Relaxed structures: GaSb/Al0.9375Ga0.0625Sb on In0.0625Al0.9375Sb(001)

Each layer is strained to the substrate's lattice, and an alloy is one quasirandom cell.

Bulk Al0.9375Ga0.0625Sb, strained in its (001) plane (Al0.9375Ga0.0625Sb), relaxed in r2SCAN+rVV10:
{"group": "P-4m2", "cell": {"a": 8.75, "c": 12.276}, "sites": [["Al", "1a", 0, 0, 0], ["Al", "1b", 0.5, 0.5, 0], ["Al", "1d", 0, 0, 0.5], ["Al", "2g", 0, 0.5, 0.4998], ["Al", "2g", 0, 0.5, 0], ["Al", "8l", 0.2502, 0.2503, 0.2503], ["Ga", "1c", 0.5, 0.5, 0.5], ["Sb", "4j", 0, 0.25, 0.375], ["Sb", "4j", 0, 0.2502, 0.8747], ["Sb", "4k", 0.25, 0.5, 0.125], ["Sb", "4k", 0.2508, 0.5, 0.6244]]}

A superlattice of the two layers (23 Al, 25 Ga and 48 Sb atoms), relaxed in r2SCAN:
96
Lattice="8.7497 0 0 0 8.7497 0 0 0 36.5415" pbc="T T T"
Ga 0 0 0.743
Ga 4.374 0 0.743
Ga 0 4.375 0.743
Ga 4.375 4.375 0.743
Sb 2.187 0 2.256
Sb 6.562 0 2.255
Sb 2.187 4.375 2.256
Sb 6.562 4.375 2.255
Ga 2.187 2.187 3.767
Ga 6.562 2.187 3.767
Ga 2.187 6.562 3.767
Ga 6.562 6.562 3.767
Sb 0 2.187 5.28
Sb 4.375 2.187 5.28
Sb 0 6.562 5.28
Sb 4.375 6.562 5.28
Ga 0 0 6.792
Ga 4.375 0 6.792
Ga 0 4.375 6.792
Ga 4.375 4.375 6.792
Sb 2.187 0 8.305
Sb 6.562 0 8.305
Sb 2.187 4.375 8.305
Sb 6.562 4.375 8.305
Ga 2.187 2.187 9.817
Ga 6.562 2.187 9.817
Ga 2.187 6.562 9.817
Ga 6.562 6.562 9.817
Sb 0 2.187 11.329
Sb 4.375 2.187 11.329
Sb 0 6.562 11.329
Sb 4.375 6.562 11.329
Ga 0 0 12.841
Ga 4.375 0 12.841
Ga 0 4.375 12.841
Ga 4.375 4.375 12.841
Sb 2.187 0 14.351
Sb 6.562 0 14.351
Sb 2.187 4.375 14.351
Sb 6.562 4.375 14.351
Ga 2.187 2.187 15.862
Ga 6.562 2.187 15.862
Ga 2.187 6.562 15.862
Ga 6.562 6.562 15.862
Sb 0 2.187 17.378
Sb 4.375 2.187 17.378
Sb 0 6.562 17.379
Sb 4.375 6.562 17.379
Al 0 0 18.907
Al 4.375 0 18.907
Al 0 4.375 18.907
Al 4.375 4.375 18.907
Sb 2.187 0.001 20.44
Sb 6.562 0 20.44
Sb 2.187 4.374 20.44
Sb 6.562 4.374 20.44
Al 2.187 2.187 21.976
Al 6.562 2.187 21.974
Al 2.187 6.562 21.972
Al 6.562 6.562 21.972
Sb 4.377 2.187 23.509
Sb 8.747 2.187 23.509
Sb 0 6.562 23.504
Sb 4.375 6.562 23.504
Al 4.376 4.378 25.041
Al 8.748 4.378 25.041
Al 4.376 8.747 25.041
Al 8.748 8.747 25.041
Sb 2.187 0 26.571
Sb 2.187 4.375 26.571
Sb 6.562 4.381 26.576
Sb 6.562 8.744 26.576
Al 2.187 2.187 28.104
Al 6.562 2.187 28.106
Al 2.187 6.562 28.102
Ga 6.562 6.562 28.102
Sb 0 2.187 29.638
Sb 4.375 2.187 29.638
Sb 4.382 6.562 29.631
Sb 8.743 6.562 29.631
Al 4.378 4.377 31.168
Al 8.747 4.377 31.168
Al 4.378 8.748 31.168
Al 8.747 8.748 31.168
Sb 6.562 0 32.706
Sb 2.187 4.378 32.7
Sb 6.562 4.375 32.706
Sb 2.187 8.747 32.7
Al 2.187 2.187 34.235
Al 6.562 2.187 34.239
Al 2.187 6.562 34.238
Al 6.562 6.562 34.24
Sb 0.001 2.187 35.767
Sb 4.374 2.187 35.767
Sb 0 6.562 35.768
Sb 4.374 6.562 35.768
